Relaxed structures from a DFT study of the aqueous cleavage of the Si-H bond of Si(OH)2F-H by OH⁻; 3 further explicit waters

They can include metastable forms and fragments. Learned potentials proposed many of the starting structures.

The reactants' complex (1 F, 10 H, 6 O and 1 Si atoms, charge -1, singlet), relaxed in B3LYP-D4 in a continuum of water:
18
pbc="F F F"
O 0.733 1.901 0.97
Si -0.851 1.797 0.539
O -1.497 0.355 0.624
F -0.921 2.343 -1.014
H -1.547 2.859 1.296
O 2.062 -0.444 0.655
O 1.358 -0.882 -1.996
O -0.175 -1.584 1.837
O -1.306 -1.166 -1.517
H 1.285 1.08 0.854
H -0.717 -0.839 1.434
H 1.881 -0.623 -0.299
H 1.484 -0.062 -2.495
H 0.374 -0.969 -1.89
H 1.367 -0.958 1.131
H -0.225 -1.447 2.795
H -1.427 -0.565 -0.717
H -1.877 -0.796 -2.206

The products' complex (1 F, 10 H, 6 O and 1 Si atoms, charge -1, singlet), relaxed in B3LYP-D4 in a continuum of water:
18
pbc="F F F"
O 1.171 2.046 -0.538
Si 0.739 0.789 0.444
O 2.098 -0.122 0.489
F 0.614 1.463 1.936
H -1.304 4.051 -0.303
O -1.999 0.699 -2.082
O -0.609 0.057 0.083
O 1.755 -2.783 0.902
O -0.852 -2.539 0.202
H 0.49 2.715 -0.706
H 2 -1.093 0.67
H -1.349 0.891 -2.773
H -1.45 0.469 -1.275
H -1.627 3.462 -0.662
H 1.833 -3.023 1.838
H 0.781 -2.814 0.705
H -1.493 -2.741 0.899
H -0.797 -1.529 0.172

An intermediate (1 F, 10 H, 6 O and 1 Si atoms, charge -1, singlet), relaxed in B3LYP-D4 in a continuum of water:
18
pbc="F F F"
O 1.354 -0.482 0.773
Si 0.037 -1.62 0.536
O 0.209 -1.574 -1.151
F -1.342 -2.722 0.341
H 0.723 -2.705 1.286
O -1.003 -0.522 1.302
O -1.365 2.18 1.003
O 1.24 2.102 -0.05
O 0.588 0.842 -2.493
H 2.213 -0.855 0.532
H -1.905 -0.87 1.366
H -0.428 -2.143 -1.608
H -1.25 1.202 1.1
H -2.04 2.283 0.316
H 0.345 2.337 0.278
H 1.343 1.167 0.271
H 0.832 1.414 -1.733
H 0.448 -0.034 -2.068

An intermediate (1 F, 10 H, 6 O and 1 Si atoms, charge -1, singlet), relaxed in B3LYP-D4 in a continuum of water:
18
pbc="F F F"
O 0.511 1.823 1.313
Si 0.893 0.328 1.815
O 2.003 -0.404 0.882
F 1.613 0.534 3.242
H -0.979 -0.186 -1.843
O -0.403 -0.599 2.125
O -0.236 2.071 -1.214
O -2.225 -0.734 0.203
O 1.142 -1.364 -1.431
H 0.247 1.946 0.353
H 1.697 -0.796 0.011
H -1.11 -0.676 1.417
H -0.54 1.144 -1.503
H 0.513 2.275 -1.795
H -1.728 -0.527 -0.66
H -2.574 -1.63 0.079
H 0.918 -2.306 -1.379
H 0.257 -0.899 -1.614
